Relaxed crystal structures

Pd2ZrTl (Fm-3m), relaxed in r2SCAN:
{"group": "Fm-3m", "cell": {"a": 6.625}, "sites": [["Zr", "4a", 0, 0, 0], ["Tl", "4b", 0.5, 0.5, 0.5], ["Pd", "8c", 0.25, 0.25, 0.25]]}

Li2TlPb (Fm-3m), relaxed in r2SCAN:
{"group": "Fm-3m", "cell": {"a": 6.986}, "sites": [["Tl", "4a", 0, 0, 0], ["Pb", "4b", 0.5, 0.5, 0.5], ["Li", "8c", 0.25, 0.25, 0.25]]}

Na2TlPb (Fm-3m), relaxed in r2SCAN:
{"group": "Fm-3m", "cell": {"a": 7.576}, "sites": [["Tl", "4a", 0, 0, 0], ["Pb", "4b", 0.5, 0.5, 0.5], ["Na", "8c", 0.25, 0.25, 0.25]]}

Tl3Sb (Fm-3m), relaxed in r2SCAN:
{"group": "Fm-3m", "cell": {"a": 7.889}, "sites": [["Sb", "4a", 0, 0, 0], ["Tl", "4b", 0.5, 0.5, 0.5], ["Tl", "8c", 0.25, 0.25, 0.25]]}

Ca2TlPb (Fm-3m), relaxed in PBE:
{"group": "Fm-3m", "cell": {"a": 7.861}, "sites": [["Tl", "4a", 0, 0, 0], ["Pb", "4b", 0.5, 0.5, 0.5], ["Ca", "8c", 0.25, 0.25, 0.25]]}

YMgTl2 (Fm-3m), relaxed in PBE:
{"group": "Fm-3m", "cell": {"a": 7.468}, "sites": [["Mg", "4a", 0, 0, 0], ["Y", "4b", 0.5, 0.5, 0.5], ["Tl", "8c", 0.25, 0.25, 0.25]]}

La2MgTl (Fm-3m), relaxed in r2SCAN:
{"group": "Fm-3m", "cell": {"a": 7.946}, "sites": [["Tl", "4a", 0, 0, 0], ["Mg", "4b", 0.5, 0.5, 0.5], ["La", "8c", 0.25, 0.25, 0.25]]}

La2CdTl (Fm-3m), relaxed in r2SCAN:
{"group": "Fm-3m", "cell": {"a": 7.915}, "sites": [["Tl", "4a", 0, 0, 0], ["Cd", "4b", 0.5, 0.5, 0.5], ["La", "8c", 0.25, 0.25, 0.25]]}

Ac2MgTl (Fm-3m), relaxed in PBE:
{"group": "Fm-3m", "cell": {"a": 8.255}, "sites": [["Tl", "4a", 0, 0, 0], ["Mg", "4b", 0.5, 0.5, 0.5], ["Ac", "8c", 0.25, 0.25, 0.25]]}

Mg2TlPb (Fm-3m), relaxed in r2SCAN:
{"group": "Fm-3m", "cell": {"a": 7.369}, "sites": [["Tl", "4a", 0, 0, 0], ["Pb", "4b", 0.5, 0.5, 0.5], ["Mg", "8c", 0.25, 0.25, 0.25]]}

CaYTl2 (Fm-3m), relaxed in r2SCAN:
{"group": "Fm-3m", "cell": {"a": 7.629}, "sites": [["Ca", "4a", 0, 0, 0], ["Y", "4b", 0.5, 0.5, 0.5], ["Tl", "8c", 0.25, 0.25, 0.25]]}

SrAcTl2 (Fm-3m), relaxed in PBE:
{"group": "Fm-3m", "cell": {"a": 8.257}, "sites": [["Sr", "4a", 0, 0, 0], ["Ac", "4b", 0.5, 0.5, 0.5], ["Tl", "8c", 0.25, 0.25, 0.25]]}

ThPd2Tl (Fm-3m), relaxed in r2SCAN:
{"group": "Fm-3m", "cell": {"a": 6.994}, "sites": [["Th", "4a", 0, 0, 0], ["Tl", "4b", 0.5, 0.5, 0.5], ["Pd", "8c", 0.25, 0.25, 0.25]]}
